Relaxed structures: NiAl(110) on HfC(001) (rock salt structure)

The metal film is strained to fit the substrate, and the learned potential PET-MAD placed it. DFT then relaxed the substrate's upper half and the film's two nearest planes, with the rest of the film rigid.

The substrate's slab alone (36 C and 36 Hf atoms), relaxed in r2SCAN+rVV10:
72
Lattice="3.2741 6.5481 0 -13.0963 3.2741 0 0 0 26.3453" pbc="T T F"
C -4.911 1.637 5.5
C -1.637 1.637 5.5
C -11.459 4.911 5.5
C -8.185 4.911 5.5
C -4.911 4.911 5.5
C -1.637 4.911 5.5
C 1.637 4.911 5.5
C -8.185 8.185 5.5
C -4.911 8.185 5.5
Hf 0 0 5.581
Hf -9.822 3.274 5.581
Hf -6.548 3.274 5.581
Hf -3.274 3.274 5.581
Hf 0 3.274 5.581
Hf -9.822 6.548 5.581
Hf -6.548 6.548 5.581
Hf -3.274 6.548 5.581
Hf 0 6.548 5.581
C 0 0 7.819
Hf -4.911 1.637 7.819
Hf -1.637 1.637 7.819
C -9.822 3.274 7.819
C -6.548 3.274 7.819
C -3.274 3.274 7.819
C 0 3.274 7.819
Hf -11.459 4.911 7.819
Hf -8.185 4.911 7.819
Hf -4.911 4.911 7.819
Hf -1.637 4.911 7.819
Hf 1.637 4.911 7.819
C -9.822 6.548 7.819
C -6.548 6.548 7.819
C -3.274 6.548 7.819
C 0 6.548 7.819
Hf -8.185 8.185 7.819
Hf -4.911 8.185 7.819
Hf 0 0 10.106
C -4.911 1.637 10.132
C -1.637 1.637 10.132
Hf -9.822 3.274 10.106
Hf -6.548 3.274 10.106
Hf -3.274 3.274 10.106
Hf 0 3.274 10.106
C -11.459 4.911 10.132
C -8.185 4.911 10.132
C -4.911 4.911 10.132
C -1.637 4.911 10.132
C 1.637 4.911 10.132
Hf -9.822 6.548 10.106
Hf -6.548 6.548 10.106
Hf -3.274 6.548 10.106
Hf 0 6.548 10.106
C -8.185 8.185 10.132
C -4.911 8.185 10.132
C 0 0 12.437
Hf -4.911 1.637 12.358
Hf -1.637 1.637 12.358
C -9.823 3.274 12.437
C -6.548 3.274 12.437
C -3.275 3.274 12.437
C 0 3.274 12.437
Hf -11.459 4.911 12.358
Hf -8.185 4.911 12.358
Hf -4.911 4.911 12.358
Hf -1.637 4.911 12.358
Hf 1.637 4.911 12.358
C -9.823 6.548 12.437
C -6.548 6.548 12.437
C -3.274 6.548 12.437
C 0 6.548 12.437
Hf -8.185 8.185 12.358
Hf -4.911 8.185 12.358

The strained film alone (32 Al and 32 Ni atoms), relaxed in r2SCAN+rVV10:
64
Lattice="3.2741 6.5481 0 -13.0963 3.2741 0 0 0 26.3453" pbc="T T F"
Al -2.333 1.345 14.725
Al -6.835 3.392 14.725
Al -2.742 4.21 14.725
Al 1.351 5.029 14.725
Al -11.336 5.438 14.725
Al -7.244 6.257 14.725
Al -3.151 7.075 14.725
Al -7.653 9.121 14.725
Ni -0.082 0.322 14.887
Ni -4.584 2.369 14.887
Ni -0.491 3.187 14.887
Ni -9.085 4.415 14.887
Ni -4.993 5.233 14.887
Ni -0.9 6.052 14.887
Ni -9.495 7.28 14.887
Ni -5.402 8.098 14.887
Al -0.287 1.755 16.776
Ni -6.631 1.959 16.8
Ni -2.538 2.778 16.8
Al -8.881 2.982 16.776
Ni 1.555 3.596 16.8
Al -4.789 3.801 16.776
Ni -11.132 4.005 16.8
Al -0.696 4.619 16.776
Ni -7.04 4.824 16.8
Ni -2.947 5.643 16.8
Al -9.291 5.847 16.776
Ni 1.145 6.461 16.8
Al -5.198 6.666 16.776
Al -1.105 7.484 16.776
Ni -7.449 7.689 16.8
Al -9.7 8.712 16.776
Ni -0.082 0.322 18.774
Al -2.333 1.345 18.774
Ni -4.584 2.369 18.774
Ni -0.492 3.187 18.774
Al -6.835 3.392 18.774
Al -2.742 4.21 18.774
Ni -9.086 4.415 18.774
Al 1.35 5.029 18.774
Ni -4.993 5.234 18.774
Al -11.337 5.438 18.774
Ni -0.901 6.052 18.774
Al -7.244 6.257 18.774
Al -3.152 7.075 18.774
Ni -9.495 7.28 18.774
Ni -5.403 8.098 18.774
Al -7.654 9.121 18.774
Al -0.287 1.755 20.794
Ni -6.63 1.959 20.794
Ni -2.538 2.778 20.794
Al -8.881 2.983 20.794
Ni 1.555 3.597 20.794
Al -4.789 3.801 20.794
Ni -11.132 4.006 20.794
Al -0.696 4.62 20.794
Ni -7.04 4.824 20.794
Ni -2.947 5.643 20.794
Al -9.291 5.847 20.794
Ni 1.145 6.461 20.794
Al -5.198 6.666 20.794
Al -1.105 7.484 20.794
Ni -7.449 7.689 20.794
Al -9.7 8.712 20.794
